Relaxed crystal structures

Ho2Sb5 (P21/m), relaxed in r2SCAN+rVV10:
{"group": "P2_1/m", "cell": {"a": 13.082, "b": 4.178, "c": 14.626, "beta": 102.4}, "sites": [["Ho", "2e", 0.0471, 0.25, 0.3626], ["Ho", "2e", 0.3309, 0.25, 0.5776], ["Ho", "2e", 0.3392, 0.25, 0.8547], ["Ho", "2e", 0.6079, 0.25, 0.7716], ["Sb", "2e", 0.0281, 0.25, 0.0974], ["Sb", "2e", 0.1391, 0.25, 0.6776], ["Sb", "2e", 0.2788, 0.25, 0.0595], ["Sb", "2e", 0.286, 0.25, 0.3481], ["Sb", "2e", 0.5748, 0.25, 0.2658], ["Sb", "2e", 0.5754, 0.25, 0.5523], ["Sb", "2e", 0.5804, 0.25, 0.9756], ["Sb", "2e", 0.846, 0.25, 0.1732], ["Sb", "2e", 0.8571, 0.25, 0.4812], ["Sb", "2e", 0.8602, 0.25, 0.779]]}

HoAgSb2 (P4/nmm), relaxed in r2SCAN+rVV10:
{"group": "P4/nmm", "origin": 2, "cell": {"a": 4.267, "c": 10.511}, "sites": [["Ho", "2c", 0.25, 0.25, 0.2333], ["Ag", "2b", 0.75, 0.25, 0.5], ["Sb", "2a", 0.75, 0.25, 0], ["Sb", "2c", 0.25, 0.25, 0.6832]]}

HoAgSb2 (P4/nmm), relaxed in PBEsol:
{"group": "P4/nmm", "origin": 2, "cell": {"a": 4.268, "c": 10.174}, "sites": [["Ho", "2c", 0.25, 0.25, 0.2376], ["Ag", "2b", 0.75, 0.25, 0.5], ["Sb", "2a", 0.75, 0.25, 0], ["Sb", "2c", 0.25, 0.25, 0.6859]]}

HoSbTe (P4/nmm), relaxed in r2SCAN+rVV10:
{"group": "P4/nmm", "origin": 2, "cell": {"a": 4.243, "c": 9.187}, "sites": [["Ho", "2c", 0.25, 0.25, 0.2757], ["Sb", "2a", 0.75, 0.25, 0], ["Te", "2c", 0.25, 0.25, 0.6235]]}

Ho2Sb3Te (P4mm), relaxed in r2SCAN+rVV10:
{"group": "P4mm", "cell": {"a": 4.229, "c": 9.16}, "sites": [["Sb", "2c", 0.5, 0, 0], ["Ho", "1a", 0, 0, 0.2724], ["Ho", "1b", 0.5, 0.5, 0.7239], ["Te", "1b", 0.5, 0.5, 0.3772], ["Sb", "1a", 0, 0, 0.628]]}

HoCuSb2 (P4/nmm), relaxed in r2SCAN+rVV10:
{"group": "P4/nmm", "origin": 2, "cell": {"a": 4.255, "c": 9.795}, "sites": [["Ho", "2c", 0.25, 0.25, 0.2479], ["Cu", "2b", 0.75, 0.25, 0.5], ["Sb", "2a", 0.75, 0.25, 0], ["Sb", "2c", 0.25, 0.25, 0.6595]]}

Ho2CuSb4 (C2/m), relaxed in r2SCAN+rVV10:
{"group": "C2/m", "cell": {"a": 5.996, "b": 6.049, "c": 18.838, "beta": 94.53}, "sites": [["Sb", "4i", 0.1565, 0, 0.0602], ["Ho", "4i", 0.6747, 0, 0.106], ["Sb", "8j", 0.4369, 0.2487, 0.2377], ["Ho", "4i", 0.2179, 0, 0.3685], ["Sb", "4i", 0.7299, 0, 0.4164], ["Cu", "4h", 0, 0.2507, 0.5]]}

Ho2CuSb4 (P42/nmc), relaxed in r2SCAN+rVV10:
{"group": "P4_2/nmc", "origin": 1, "cell": {"a": 4.294, "c": 18.696}, "sites": [["Cu", "2a", 0, 0, 0], ["Sb", "4c", 0, 0, 0.2484], ["Sb", "4d", 0, 0.5, 0.0713], ["Ho", "4d", 0, 0.5, 0.3817]]}

Ho2CuSb4 (Pccm), relaxed in r2SCAN+rVV10:
{"group": "Pccm", "cell": {"a": 9.315, "b": 6.05, "c": 6.071}, "sites": [["Cu", "2f", 0.5, 0, 0.25], ["Sb", "2e", 0, 0, 0.25], ["Sb", "2g", 0, 0.5, 0.25], ["Sb", "4q", 0.6358, 0.2709, 0], ["Ho", "4q", 0.2615, 0.2425, 0]]}

Ho2CuSb4 (Amm2), relaxed in r2SCAN+rVV10:
{"group": "Amm2", "cell": {"a": 4.321, "b": 4.197, "c": 20.55}, "sites": [["Ho", "2a", 0, 0, 0.11], ["Ho", "2b", 0.5, 0, 0.9283], ["Cu", "2a", 0, 0, 0.3758], ["Sb", "2a", 0, 0, 0.4956], ["Sb", "2b", 0.5, 0, 0.6376], ["Sb", "2a", 0, 0, 0.7973], ["Sb", "2b", 0.5, 0, 0.2973]]}

Ho2CuSn2Sb2 (Amm2), no spin, relaxed in r2SCAN+rVV10:
{"group": "Amm2", "cell": {"a": 4.366, "b": 4.489, "c": 17.514}, "sites": [["Ho", "2a", 0, 0, 0.11], ["Ho", "2b", 0.5, 0, 0.8957], ["Cu", "2a", 0, 0, 0.3309], ["Sn", "2a", 0, 0, 0.4691], ["Sn", "2b", 0.5, 0, 0.5737], ["Sb", "2a", 0, 0, 0.7509], ["Sb", "2b", 0.5, 0, 0.2493]]}
